Relaxed surfaces of Sn5SbTe4 (I4/m)

Miller indices refer to the conventional cell with roughly a = 9.9 Å, c = 6.3 Å. A slab's termination, or an adsorbate's site, needn't be the most stable one. Unless it was free, the lattice is the bulk crystal's, which may come from another functional.

A (310) slab (4 Sb, 20 Sn and 16 Te atoms), relaxed in r2SCAN+rVV10:
40
Lattice="6.2433 0 0 3.1216 15.7139 0 0 0 23.8878" pbc="T T F"
Sb 6.243 6.299 6.992
Te 6.243 0.022 7.17
Te 3.122 3.145 7.176
Te 3.122 9.423 7.174
Te 6.243 12.589 7.163
Sn 3.122 6.323 7.431
Sn 6.243 9.344 7.425
Sn 3.122 12.581 7.395
Sn 6.243 3.259 7.456
Sn 6.243 15.696 7.487
Sn 6.243 6.316 9.964
Sn 6.243 0.031 10.133
Sn 6.243 12.665 10.138
Sn 3.122 3.034 10.159
Sn 3.122 9.412 10.255
Te 3.122 12.585 10.346
Te 6.243 3.169 10.387
Te 3.122 6.283 10.363
Te 6.243 9.415 10.364
Sb 6.243 15.71 10.431
Te 6.243 0.013 13.524
Te 3.122 3.146 13.525
Te 6.243 6.259 13.5
Sb 3.122 9.433 13.456
Te 6.243 12.557 13.542
Sn 3.122 0.016 13.632
Sn 3.122 6.394 13.729
Sn 6.243 9.397 13.755
Sn 3.122 12.477 13.75
Sn 6.243 3.112 13.924
Sn 6.243 6.169 16.432
Sn 3.122 9.446 16.401
Sn 6.243 0.084 16.463
Sn 3.122 3.106 16.457
Sn 6.243 12.561 16.493
Te 3.122 0.005 16.714
Te 3.122 6.283 16.712
Te 6.243 9.406 16.718
Te 3.122 12.553 16.725
Sb 6.243 3.13 16.895

A (310) slab with Sn2 beyond the crystal's formula (8 Sb, 42 Sn and 32 Te atoms), relaxed in r2SCAN+rVV10:
82
Lattice="12.4866 0 0 3.1216 15.7139 0 0 0 29.8144" pbc="T T F"
Sn 13.507 11.609 8.524
Sb 9.19 12.652 9.967
Te 9.326 0.106 10.128
Te 12.479 3.126 10.148
Te 6.23 3.188 10.135
Te 9.402 6.328 10.141
Te 3.057 0.004 10.158
Te 3.156 6.278 10.176
Te 6.303 9.422 10.156
Te 12.565 9.351 10.163
Sb 3.158 12.557 10.206
Sn 9.397 9.65 10.336
Sn 6.112 12.591 10.336
Sn 6.047 0.016 10.365
Sn 3.086 3.122 10.372
Sn 9.313 3.316 10.371
Sn 12.534 6.135 10.427
Sn 6.269 6.287 10.447
Sn 11.955 13.036 10.43
Sn 15.473 15.597 10.386
Sn 3.252 9.42 10.492
Sn 9.176 12.667 12.952
Sn 12.478 3.234 13.129
Sn 6.228 3.269 13.118
Sn 9.401 6.4 13.128
Sn 2.954 12.583 13.137
Sn 3.16 6.297 13.164
Sn 6.299 9.341 13.166
Sn 12.557 9.366 13.18
Te 6.187 0.037 13.32
Te 12.434 0.008 13.342
Sn 9.301 0.087 13.316
Te 3.118 3.148 13.323
Te 9.362 3.193 13.319
Te 9.419 9.481 13.276
Te 6.183 12.567 13.308
Te 12.438 12.592 13.255
Sn 6.172 15.701 13.267
Sb 6.285 6.3 13.392
Sb 12.522 6.303 13.382
Te 3.183 9.423 13.418
Te 9.304 12.576 16.396
Sb 6.202 15.7 16.422
Sb 12.452 15.696 16.432
Te 6.247 3.138 16.491
Te 12.49 3.093 16.496
Te 3.178 6.249 16.495
Sn 12.551 6.199 16.498
Sn 6.315 6.298 16.548
Te 9.417 6.277 16.472
Te 6.303 9.432 16.506
Te 3.068 12.518 16.538
Te 12.536 9.408 16.559
Sn 12.417 12.634 16.635
Sn 6.187 12.658 16.649
Sn 3.137 3.016 16.697
Sn 9.374 3.051 16.686
Sn 9.532 9.416 16.678
Sn 15.572 15.599 16.686
Sn 9.327 15.702 16.651
Sn 3.31 9.332 16.862
Sn 9.234 12.58 19.322
Sn 3.096 -0.001 19.367
Sn 9.318 0.15 19.387
Sn 12.539 2.969 19.444
Sn 6.279 3.163 19.442
Sn 3.318 6.27 19.449
Sn 9.501 6.402 19.428
Sn 13.018 8.963 19.385
Sn 6.374 9.408 19.478
Sn 3.09 12.349 19.478
Te 6.209 0.008 19.639
Sb 9.329 9.442 19.608
Te 3.135 3.098 19.68
Te 9.372 3.159 19.666
Te 12.525 6.179 19.686
Te 6.308 6.281 19.656
Te 6.184 12.578 19.659
Te 12.408 12.649 19.651
Te 15.571 15.671 19.674
Sb 3.297 9.348 19.847
Sn 11.467 10.391 21.29

A (310) slab with Sn4Te4 beyond the crystal's formula (3 Sb, 19 Sn and 16 Te atoms), relaxed in r2SCAN+rVV10:
38
Lattice="6.2433 0 0 3.1216 15.7139 0 0 0 27.0306" pbc="T T F"
Te 6.243 12.618 7.349
Te 3.122 15.625 7.266
Sn 3.122 12.742 7.501
Sn 6.243 15.509 7.549
Sn 6.243 0.127 10.228
Te 6.243 3.176 10.272
Te 3.122 6.342 10.266
Sn 6.243 12.612 10.317
Sn 6.243 6.39 10.446
Te 6.243 9.479 10.394
Sn 3.122 3.038 10.504
Sn 3.122 9.432 10.544
Te 3.122 12.645 10.463
Sb 6.243 15.705 10.504
Sn 3.122 6.361 13.249
Te 3.122 3.146 13.441
Sn 6.243 3.14 13.361
Te 6.243 6.283 13.398
Sb 3.122 9.428 13.515
Sn 6.243 9.428 13.515
Te 6.243 12.574 13.633
Te 3.122 15.711 13.59
Sn 3.122 0.003 13.67
Sn 3.122 12.495 13.782
Sn 6.243 0.104 16.526
Sb 6.243 3.152 16.527
Sn 3.122 9.425 16.487
Te 3.122 6.212 16.568
Te 6.243 9.378 16.636
Sn 6.243 12.467 16.585
Sn 6.243 6.244 16.714
Sn 3.122 3.016 16.802
Te 3.122 12.515 16.765
Te 6.243 15.681 16.759
Sn 6.243 3.348 19.482
Sn 3.122 6.114 19.529
Te 6.243 6.239 19.682
Te 3.122 3.232 19.764

A (310) slab with SbSn3Te2 beyond the crystal's formula (8 Sb, 38 Sn and 30 Te atoms), relaxed in r2SCAN+rVV10:
76
Lattice="6.2433 0 0 0 31.4278 0 0 0 23.8878" pbc="T T F"
Sb 0 6.338 6.979
Sb 3.122 21.94 7.016
Te 3.122 3.121 7.13
Te 3.122 9.492 7.224
Te 3.122 15.694 7.213
Te 0 18.744 7.237
Te 0 25.112 7.193
Te 3.122 28.251 7.151
Te 0 31.421 7.159
Sn 3.122 0.005 7.441
Sn 0 3.263 7.414
Sn 3.122 6.544 7.371
Sn 0 9.28 7.416
Sn 3.122 24.989 7.439
Sn 0 28.321 7.406
Sn 0 15.805 7.497
Sn 3.122 18.779 7.477
Sn 0 22.128 7.472
Sn 0 6.306 9.959
Sn 3.122 21.97 9.965
Sn 0 0.021 10.131
Sn 3.122 3.033 10.08
Sn 3.122 15.684 10.118
Sn 3.122 28.36 10.103
Sn 3.122 9.414 10.244
Te 0 3.172 10.343
Te 3.122 6.275 10.317
Sn 0 18.746 10.274
Sn 0 25.122 10.324
Te 0 9.379 10.359
Te 3.122 12.544 10.413
Sb 0 15.715 10.444
Te 3.122 18.832 10.419
Te 0 21.981 10.397
Te 3.122 25.095 10.38
Te 0 28.291 10.356
Sb 3.122 31.415 10.394
Sn 0 12.669 10.562
Sn 3.122 12.473 13.326
Sb 3.122 9.427 13.443
Te 0 0.047 13.508
Te 3.122 3.162 13.491
Te 0 6.31 13.469
Te 0 12.598 13.475
Te 3.122 15.763 13.529
Te 3.122 21.97 13.544
Sb 0 25.155 13.494
Te 3.122 28.279 13.532
Sn 3.122 0.021 13.564
Sn 3.122 6.396 13.613
Sn 0 15.728 13.644
Te 0 18.868 13.571
Sn 0 9.459 13.77
Sn 0 22.109 13.808
Sn 3.122 25.121 13.757
Sn 0 28.21 13.785
Sn 0 3.173 13.923
Sn 3.122 18.836 13.929
Sn 0 0.154 16.448
Sn 3.122 3.014 16.416
Sn 0 6.363 16.411
Sn 3.122 9.337 16.391
Sn 0 25.137 16.447
Sn 3.122 15.862 16.472
Sn 0 18.598 16.517
Sn 3.122 21.879 16.474
Sn 3.122 28.249 16.482
Te 3.122 0.031 16.694
Te 3.122 6.398 16.651
Te 0 9.448 16.674
Te 0 15.65 16.663
Te 3.122 25.149 16.729
Te 0 28.319 16.737
Te 0 22.021 16.758
Sb 0 3.202 16.872
Sb 3.122 18.804 16.909

A (310) slab with Sn4Te4 beyond the crystal's formula (6 Sb, 34 Sn and 28 Te atoms), relaxed in r2SCAN+rVV10:
68
Lattice="6.2433 0 0 0 31.4278 0 0 0 23.8878" pbc="T T F"
Te 0 0.058 7.14
Te 3.122 3.113 7.1
Te 3.122 28.239 7.144
Sb 3.122 21.923 7.153
Te 0 25.089 7.236
Sn 0 3.001 7.339
Sn 3.122 0.091 7.381
Sn 0 28.12 7.417
Te 3.122 15.754 7.476
Te 0 18.783 7.454
Sn 3.122 24.968 7.469
Sn 0 22 7.58
Sn 0 15.875 7.653
Sn 3.122 18.733 7.651
Sn 3.122 3.094 10.022
Sn 3.122 22.056 10.11
Sn 3.122 28.432 10.073
Sn 0 0.041 10.155
Te 3.122 6.279 10.152
Sn 0 6.454 10.233
Te 0 9.46 10.174
Sb 3.122 0.02 10.343
Te 0 3.135 10.279
Sn 3.122 9.306 10.333
Te 3.122 12.586 10.358
Sn 0 25.127 10.407
Te 3.122 25.146 10.414
Te 0 28.299 10.353
Sn 3.122 15.639 10.497
Te 0 22.023 10.494
Sn 0 12.654 10.627
Sb 0 15.743 10.601
Te 3.122 18.888 10.648
Sn 0 18.8 10.681
Te 0 6.254 13.24
Sn 3.122 6.342 13.206
Sb 3.122 9.4 13.287
Sn 3.122 12.488 13.261
Te 3.122 3.119 13.394
Sn 0 9.504 13.391
Sn 3.122 0.015 13.48
Te 0 12.556 13.529
Sb 0 25.123 13.545
Te 3.122 28.271 13.535
Te 0 31.424 13.474
Sn 0 15.837 13.555
Te 3.122 22.007 13.608
Te 3.122 15.682 13.714
Sn 3.122 18.688 13.654
Te 0 18.863 13.736
Sn 3.122 25.101 13.732
Sn 0 3.086 13.778
Sn 0 28.138 13.814
Sn 0 22.048 13.866
Sn 0 6.409 16.237
Sn 3.122 9.268 16.235
Sn 3.122 3.143 16.308
Sn 0 0.174 16.419
Te 3.122 6.359 16.434
Te 0 9.388 16.412
Sn 3.122 22.142 16.549
Sn 0 25.052 16.507
Sn 3.122 28.45 16.471
Te 3.122 0.053 16.652
Sb 0 3.22 16.735
Te 3.122 25.084 16.748
Te 0 28.331 16.744
Te 0 22.029 16.787

A (310) slab with Sn8Te8 beyond the crystal's formula (6 Sb, 38 Sn and 32 Te atoms), relaxed in r2SCAN+rVV10:
76
Lattice="6.2433 0 0 0 31.4278 0 0 0 23.8878" pbc="T T F"
Sb 0 6.282 7.031
Te 0 0.049 7.16
Te 3.122 9.424 7.187
Te 0 12.592 7.151
Te 3.122 15.844 7.197
Te 0 18.911 7.209
Te 0 25.111 7.243
Te 3.122 28.187 7.21
Te 3.122 3.141 7.257
Sn 0 9.383 7.409
Sn 3.122 12.425 7.397
Sn 0 15.895 7.445
Sn 3.122 18.778 7.441
Sn 3.122 25.238 7.435
Sn 0 28.071 7.365
Sn 3.122 0.114 7.498
Sn 0 3.235 7.484
Sn 3.122 6.231 7.468
Sn 0 6.361 9.997
Sn 0 12.74 10.091
Sn 0 18.825 10.132
Sn 0 31.342 10.099
Sn 3.122 15.701 10.201
Sn 0 25.026 10.235
Sn 3.122 28.393 10.23
Sn 3.122 9.376 10.329
Te 3.122 12.576 10.344
Te 0 21.993 10.342
Te 0 28.271 10.34
Te 3.122 6.283 10.381
Te 0 9.437 10.359
Sb 0 15.75 10.407
Te 3.122 18.845 10.396
Sn 3.122 22.017 10.377
Te 3.122 25.165 10.395
Sb 3.122 31.418 10.423
Sn 3.122 3.037 10.485
Te 0 3.142 10.486
Te 3.122 22.001 13.402
Sn 0 22.105 13.402
Sn 0 3.125 13.511
Te 3.122 3.15 13.546
Te 0 6.297 13.492
Sb 3.122 9.392 13.481
Te 0 12.566 13.544
Te 3.122 15.705 13.529
Te 0 18.86 13.507
Sb 0 25.152 13.465
Te 3.122 28.299 13.548
Te 0 31.405 13.493
Sn 0 15.766 13.559
Sn 3.122 0.117 13.652
Sn 0 9.441 13.687
Sn 0 28.177 13.658
Sn 3.122 6.317 13.756
Sn 3.122 12.402 13.797
Sn 3.122 25.228 13.789
Sn 3.122 18.782 13.891
Sn 0 6.364 16.447
Sn 3.122 9.247 16.442
Sn 0 18.912 16.42
Sn 3.122 21.908 16.404
Sn 0 25.029 16.39
Sn 0 12.717 16.491
Sn 3.122 15.759 16.479
Sn 3.122 28.499 16.523
Sn 0 31.332 16.453
Te 3.122 0.031 16.644
Te 0 22.001 16.631
Te 3.122 6.232 16.679
Te 0 9.298 16.691
Te 3.122 12.55 16.737
Te 0 15.718 16.701
Te 3.122 25.093 16.728
Te 0 28.383 16.678
Sb 3.122 18.86 16.857

A (310) slab with Sn10Te8 beyond the crystal's formula (6 Sb, 40 Sn and 32 Te atoms), relaxed in r2SCAN+rVV10:
78
Lattice="12.4866 0 0 3.1216 15.7139 0 0 0 23.8878" pbc="T T F"
Sb 6.246 6.269 7.124
Te 6.25 0 7.224
Te 12.505 0.186 7.172
Te 9.305 3.099 7.23
Te 3.176 3.158 7.243
Te 9.341 9.424 7.213
Te 3.167 9.468 7.185
Te 12.474 12.392 7.18
Te 6.24 12.589 7.18
Sn 12.525 3.114 7.421
Sn 3.257 6.283 7.443
Sn 9.233 6.383 7.445
Sn 6.232 9.406 7.431
Sn 12.446 9.443 7.429
Sn 3.143 12.448 7.385
Sn 9.342 12.576 7.403
Sn 3.148 0.006 7.495
Sn 9.336 0.078 7.476
Sn 6.268 3.27 7.544
Sn 6.238 6.343 10.126
Sn 3.111 3.004 10.229
Sn 9.391 3.012 10.223
Sn 12.476 6.311 10.245
Sn 6.238 12.685 10.164
Sn 12.486 12.679 10.181
Sn 3.128 15.697 10.189
Sn 9.369 15.683 10.2
Sn 3.122 9.392 10.314
Sn 9.355 9.401 10.324
Te 3.121 12.584 10.33
Te 12.488 3.137 10.369
Te 3.14 6.289 10.362
Te 9.34 6.264 10.369
Te 6.243 9.44 10.384
Te 12.485 9.424 10.373
Te 9.362 12.562 10.36
Sb 6.25 15.709 10.434
Sb 12.491 15.689 10.41
Te 6.245 3.141 10.57
Te 12.485 6.288 13.318
Te 6.245 0.004 13.515
Te 3.103 3.139 13.526
Te 9.39 3.164 13.519
Te 6.242 6.291 13.518
Sb 3.115 9.433 13.454
Sb 9.361 9.453 13.478
Te 12.489 12.58 13.528
Te 3.122 15.702 13.504
Sn 3.122 0.036 13.574
Sn 9.375 0.027 13.564
Sn 6.254 3.117 13.643
Te 6.244 12.559 13.558
Sn 3.132 6.425 13.659
Sn 9.339 6.417 13.665
Sn 6.237 9.445 13.699
Sn 12.482 9.46 13.687
Sn 3.127 12.457 13.723
Sn 9.366 12.463 13.707
Sn 12.492 3.086 13.762
Sn 12.462 6.158 16.343
Sn 9.497 3.045 16.443
Sn 2.986 3.146 16.445
Sn 3.096 9.422 16.392
Sn 9.394 9.35 16.412
Sn 0.011 0.022 16.457
Sn 6.205 6.314 16.467
Sn 12.509 12.567 16.485
Sn 6.222 12.694 16.503
Sn 9.405 15.699 16.458
Te 3.067 6.27 16.645
Te 9.389 0.005 16.675
Te 9.425 6.329 16.658
Te 6.225 9.242 16.716
Te 12.48 9.428 16.664
Te 3.124 12.553 16.708
Te 9.377 12.75 16.708
Te 6.198 15.675 16.703
Sb 12.484 3.16 16.764

A (310) slab with SbSn5Te2 beyond the crystal's formula (8 Sb, 40 Sn and 30 Te atoms), relaxed in r2SCAN+rVV10:
78
Lattice="12.4866 0 0 3.1216 15.7139 0 0 0 23.8878" pbc="T T F"
Sb 6.18 6.299 7.025
Sb 12.526 6.314 7.049
Te 12.468 0.049 7.228
Te 3.12 3.117 7.201
Te 9.373 3.283 7.234
Te 3.104 9.431 7.159
Te 6.22 12.593 7.181
Te 12.512 12.673 7.219
Te 9.369 15.573 7.214
Sn 6.215 3.322 7.44
Sn 3.121 6.215 7.415
Sn 9.383 6.212 7.427
Sn 12.583 9.241 7.435
Sn 6.109 9.292 7.422
Sn 3.134 12.583 7.419
Sn 9.345 12.629 7.429
Sn 12.515 3.241 7.469
Sn 6.228 15.645 7.468
Sn 12.526 15.601 7.552
Sn 6.223 6.319 10
Sn 12.496 6.299 10.02
Sn 0.021 0.045 10.204
Sn 6.226 0.06 10.216
Sn 3.119 3.041 10.199
Sn 9.366 3.08 10.25
Sn 6.231 12.679 10.158
Sn 12.494 12.652 10.199
Te 6.21 9.419 10.337
Sb 3.122 0.008 10.417
Te 6.243 3.165 10.374
Te 12.487 3.187 10.403
Te 3.116 6.292 10.37
Te 9.358 6.289 10.376
Sn 3.117 9.407 10.379
Sn 9.356 9.438 10.371
Te 12.51 9.451 10.359
Te 3.123 12.587 10.359
Te 9.364 12.597 10.368
Sb 9.363 0.038 10.532
Sb 9.367 9.39 13.356
Sn 3.126 0.021 13.509
Te 3.127 3.137 13.517
Te 9.372 3.14 13.512
Te 6.243 6.241 13.485
Te 12.487 6.264 13.514
Sb 3.121 9.421 13.471
Te 12.488 12.545 13.52
Te 6.242 12.555 13.529
Te 9.341 15.692 13.529
Sn 12.496 15.704 13.517
Te 0.033 0.009 13.551
Sn 9.364 6.348 13.638
Sn 3.124 6.387 13.689
Sn 6.222 9.383 13.684
Sn 12.504 9.369 13.672
Sn 3.134 12.464 13.73
Sn 9.357 12.49 13.689
Sn 6.233 3.129 13.868
Sn 12.507 3.11 13.888
Sn 9.326 9.541 16.336
Sn 12.515 6.106 16.448
Sn 6.214 6.187 16.418
Sn 3.137 9.497 16.42
Sn 0.134 0.137 16.466
Sn 6.147 0.187 16.453
Sn 3.123 3.213 16.472
Sn 9.347 3.217 16.46
Sn 12.507 12.513 16.458
Sn 6.23 12.559 16.469
Te 9.357 6.146 16.654
Te 3.124 6.312 16.687
Te 6.262 9.38 16.66
Te 12.482 9.569 16.674
Te 3.145 12.55 16.707
Te 9.34 12.469 16.669
Te 6.261 15.711 16.729
Sb 6.204 3.114 16.838
Sb 12.55 3.13 16.862

A (310) slab with Sn12Te12 beyond the crystal's formula (6 Sb, 42 Sn and 36 Te atoms), relaxed in r2SCAN+rVV10:
84
Lattice="6.2433 0 0 0 31.4278 0 0 0 30.1734" pbc="T T F"
Te 3.122 28.267 7.343
Te 0 31.286 7.32
Sn 3.122 31.168 7.436
Sn 0 28.421 7.502
Te 0 3.159 10.306
Te 3.122 6.307 10.302
Te 0 9.536 10.332
Te 3.122 25.172 10.292
Sn 3.122 28.297 10.292
Sb 3.122 0.006 10.394
Sn 0 0.064 10.361
Te 3.122 12.601 10.363
Te 3.122 18.826 10.405
Te 0 21.902 10.365
Sn 3.122 3.121 10.531
Sn 0 6.185 10.54
Sn 0 12.479 10.534
Sn 3.122 21.775 10.51
Te 0 28.312 10.478
Sn 3.122 9.615 10.598
Sn 0 18.958 10.617
Sn 0 25.236 10.586
Sn 3.122 25.104 13.229
Sn 3.122 6.432 13.25
Sn 0 9.392 13.342
Sn 3.122 12.515 13.336
Sn 3.122 0.007 13.404
Te 3.122 15.718 13.376
Sn 3.122 18.776 13.396
Sn 0 22.157 13.394
Sn 0 3.038 13.468
Te 3.122 3.135 13.482
Te 0 6.287 13.486
Te 0 12.566 13.487
Sn 0 15.782 13.541
Te 3.122 22.007 13.487
Sb 0 25.177 13.521
Te 0 31.422 13.543
Sb 3.122 9.451 13.559
Te 0 18.916 13.567
Te 3.122 28.28 13.681
Sn 0 28.233 13.831
Sn 3.122 15.766 16.343
Te 0 15.719 16.492
Sb 0 3.12 16.614
Te 3.122 12.577 16.631
Te 3.122 25.083 16.606
Sn 3.122 28.217 16.632
Te 3.122 0.005 16.687
Te 3.122 6.284 16.687
Te 0 9.436 16.692
Sn 3.122 9.533 16.705
Sb 3.122 18.822 16.653
Te 0 21.992 16.687
Sn 0 0.056 16.838
Sn 3.122 3.179 16.832
Sn 0 12.564 16.769
Sn 3.122 21.842 16.779
Sn 0 25.223 16.778
Te 0 28.281 16.797
Sn 0 6.139 16.923
Sn 0 18.895 16.944
Sn 3.122 0.092 19.639
Sn 0 2.956 19.575
Sn 3.122 6.386 19.634
Sn 0 9.45 19.642
Sn 3.122 18.763 19.587
Sn 3.122 25.041 19.557
Te 3.122 15.687 19.695
Sn 0 22.224 19.663
Te 3.122 3.035 19.841
Sn 3.122 12.507 19.812
Sb 0 12.565 19.779
Te 3.122 22.097 19.809
Te 0 25.173 19.769
Te 0 31.398 19.81
Te 0 6.265 19.871
Te 3.122 9.412 19.868
Sn 0 15.702 19.882
Te 0 18.826 19.881
Sn 0 12.831 22.737
Sn 3.122 15.578 22.671
Te 0 15.732 22.83
Te 3.122 12.713 22.854

A (310) slab with SbSn beyond the crystal's formula (8 Sb, 36 Sn and 28 Te atoms), relaxed in r2SCAN+rVV10:
72
Lattice="6.2433 0 0 0 31.4278 0 0 0 23.8878" pbc="T T F"
Sb 0 6.446 6.98
Te 0 0.009 7.149
Te 3.122 3.144 7.118
Sb 3.122 21.864 7.072
Te 0 25.109 7.194
Te 3.122 28.236 7.161
Te 0 18.692 7.294
Sn 0 3.523 7.376
Sn 3.122 6.059 7.374
Sn 0 28.409 7.4
Te 3.122 15.611 7.502
Sn 0 22.165 7.482
Sn 3.122 24.85 7.451
Sn 3.122 31.237 7.454
Sn 0 15.789 7.637
Sn 3.122 18.613 7.562
Sn 0 6.518 9.894
Sn 3.122 21.924 10.024
Sn 0 0.161 10.099
Sn 3.122 2.965 10.145
Sn 3.122 28.295 10.138
Te 0 9.503 10.161
Te 0 3.238 10.315
Te 3.122 6.241 10.303
Sn 3.122 9.348 10.323
Sn 0 18.824 10.305
Sn 0 25.204 10.307
Te 3.122 12.566 10.407
Te 0 22.024 10.418
Te 3.122 25.082 10.388
Te 0 28.333 10.35
Sb 3.122 31.377 10.396
Sn 3.122 15.651 10.514
Te 3.122 18.84 10.489
Sn 0 12.682 10.576
Sb 0 15.763 10.606
Sb 3.122 9.38 13.282
Sn 3.122 12.46 13.311
Te 0 6.302 13.399
Sn 0 9.491 13.374
Te 0 0.061 13.5
Te 3.122 3.118 13.47
Te 0 12.576 13.481
Sb 0 25.193 13.492
Te 3.122 28.237 13.538
Sn 3.122 6.318 13.583
Sn 0 15.794 13.565
Te 0 18.901 13.585
Te 3.122 21.905 13.572
Sn 3.122 31.366 13.581
Te 3.122 15.639 13.726
Sn 0 22.177 13.743
Sn 0 28.275 13.75
Sn 3.122 24.982 13.789
Sn 0 3.218 13.863
Sn 3.122 18.624 13.994
Sn 0 6.529 16.326
Sn 3.122 9.353 16.251
Sn 0 0.292 16.437
Sn 3.122 2.977 16.406
Te 0 9.531 16.386
Sn 0 25.333 16.434
Sn 0 19.083 16.513
Sn 3.122 21.619 16.512
Sn 3.122 28.162 16.488
Te 3.122 6.45 16.593
Te 3.122 0.034 16.694
Te 3.122 25.133 16.739
Te 0 28.334 16.726
Sb 0 3.278 16.816
Te 0 21.998 16.77
Sb 3.122 18.696 16.908

A (310) slab with Sn8Te6 beyond the crystal's formula (6 Sb, 38 Sn and 30 Te atoms), relaxed in r2SCAN+rVV10:
74
Lattice="12.4866 0 0 3.1216 15.7139 0 0 0 23.8878" pbc="T T F"
Sb 6.206 6.249 7.138
Te 12.49 0.169 7.218
Te 3.176 3.133 7.24
Te 3.325 9.467 7.173
Te 6.262 12.628 7.19
Te 12.54 12.58 7.23
Te 9.318 3.248 7.269
Te 9.385 15.629 7.325
Sn 12.46 3.097 7.439
Sn 3.236 6.176 7.445
Sn 6.198 9.38 7.407
Sn 3.154 12.452 7.387
Sn 9.363 12.7 7.427
Sn 6.184 3.272 7.547
Sn 9.182 6.16 7.472
Sn 12.472 15.497 7.518
Sn 6.27 15.658 7.531
Sn 6.234 6.382 10.144
Sn 3.094 3.002 10.243
Sn 12.5 12.589 10.186
Sn 6.246 12.692 10.175
Sn 3.149 15.707 10.246
Sn 9.381 3 10.266
Sn 12.473 6.347 10.277
Sn 3.075 9.398 10.282
Te 12.478 9.418 10.278
Te 3.143 12.578 10.328
Te 12.49 3.148 10.383
Te 3.132 6.295 10.361
Te 9.329 6.264 10.39
Sn 9.364 9.438 10.4
Te 6.218 9.457 10.373
Te 9.377 12.581 10.369
Sb 3.131 0.006 10.467
Sn 9.365 15.71 10.503
Sb 12.498 15.699 10.507
Te 6.247 3.157 10.562
Te 12.483 6.271 13.326
Sb 3.112 9.423 13.421
Sb 9.354 9.444 13.381
Sn 12.486 9.433 13.384
Te 3.111 3.133 13.527
Te 9.401 3.165 13.497
Te 6.24 6.28 13.505
Te 12.474 12.562 13.519
Te 3.147 15.685 13.515
Sn 12.487 15.704 13.488
Sn 3.169 0.031 13.606
Te 6.252 0.01 13.61
Sn 6.257 3.081 13.611
Sn 3.149 6.426 13.645
Sn 9.349 6.429 13.622
Sn 6.216 9.435 13.642
Te 6.222 12.564 13.56
Sn 12.496 3.046 13.744
Sn 3.119 12.45 13.713
Sn 9.352 12.554 13.701
Sn 12.546 6.156 16.341
Sn 3.007 3.252 16.442
Sn 9.548 3.268 16.416
Sn 6.27 6.331 16.448
Sn 3.095 9.484 16.357
Sn 9.379 9.645 16.369
Sn 0.045 0.049 16.481
Sn 12.489 12.443 16.461
Sn 6.211 12.691 16.501
Te 9.412 6.18 16.619
Te 3.067 6.295 16.647
Te 12.466 9.513 16.563
Te 6.24 9.26 16.67
Te 3.103 12.514 16.698
Te 9.312 12.562 16.657
Te 6.04 15.675 16.714
Sb 12.524 3.18 16.75

A (310) slab with Sn6Te6 beyond the crystal's formula (3 Sb, 21 Sn and 18 Te atoms), relaxed in r2SCAN+rVV10:
42
Lattice="6.2433 0 0 3.1216 15.7139 0 0 0 27.0306" pbc="T T F"
Te 3.123 3.113 7.189
Te 3.122 15.688 7.168
Te 6.243 12.579 7.26
Sn 6.244 2.956 7.398
Sn 6.243 15.703 7.419
Sn 3.122 12.721 7.481
Sn 3.122 3.08 10.101
Sn 6.244 12.657 10.159
Te 6.244 3.133 10.315
Te 3.122 6.316 10.283
Sb 3.122 0.02 10.387
Te 6.243 9.471 10.393
Te 3.122 12.614 10.403
Sn 6.243 0.029 10.475
Sn 6.244 6.429 10.48
Sn 3.121 9.403 10.551
Sn 3.123 6.346 13.245
Sn 3.123 0.061 13.399
Te 6.243 6.276 13.42
Te 0 0 13.53
Te 3.122 3.143 13.5
Sb 3.122 9.428 13.515
Sn 6.243 9.428 13.515
Sn 6.242 3.081 13.631
Te 6.243 12.58 13.611
Sn 3.12 12.511 13.785
Sn 3.123 9.454 16.479
Sn 3.122 3.114 16.555
Sb 6.243 3.123 16.643
Te 3.122 6.242 16.627
Te 6.243 9.386 16.638
Sn 6.243 12.428 16.55
Te 3.121 0.01 16.715
Te 3.121 12.54 16.747
Sn 6.243 0.063 16.929
Sn 6.243 6.199 16.872
Sn 3.121 6.136 19.55
Sn 3.121 0.186 19.632
Sn 6.243 3.153 19.611
Te 6.242 0.03 19.842
Te 6.244 6.278 19.771
Te 3.121 3.169 19.862

A (310) slab with Sn8Te8 beyond the crystal's formula (2 Sb, 18 Sn and 16 Te atoms), relaxed in r2SCAN+rVV10:
36
Lattice="6.2433 0 0 3.1216 15.7139 0 0 0 23.8878" pbc="T T F"
Te 6.243 0.17 7.196
Te 6.243 12.488 7.216
Te 3.122 9.371 7.28
Sn 3.122 0.341 7.449
Te 3.122 3.257 7.4
Sn 6.243 9.569 7.433
Sn 3.122 12.268 7.364
Sn 6.243 3.046 7.512
Sn 6.243 12.756 10.204
Sn 3.122 15.608 10.191
Te 3.122 6.273 10.305
Sn 6.243 6.397 10.333
Sn 3.122 9.285 10.318
Te 3.122 12.547 10.34
Sb 3.122 0.041 10.385
Te 6.243 9.476 10.403
Sn 3.122 3.117 10.475
Te 6.243 3.127 10.541
Te 6.243 6.301 13.347
Sn 3.122 6.311 13.413
Sb 3.122 9.387 13.503
Te 6.243 12.595 13.548
Te 3.122 15.666 13.484
Sn 3.122 0.143 13.57
Sn 6.243 3.032 13.555
Te 3.122 3.156 13.583
Sn 6.243 9.534 13.697
Sn 3.122 12.386 13.684
Sn 6.243 6.382 16.376
Sn 3.122 9.088 16.439
Te 3.122 6.171 16.488
Sn 6.243 12.874 16.523
Sn 3.122 15.573 16.455
Te 3.122 0.057 16.608
Te 6.243 9.259 16.692
Te 3.122 12.655 16.672
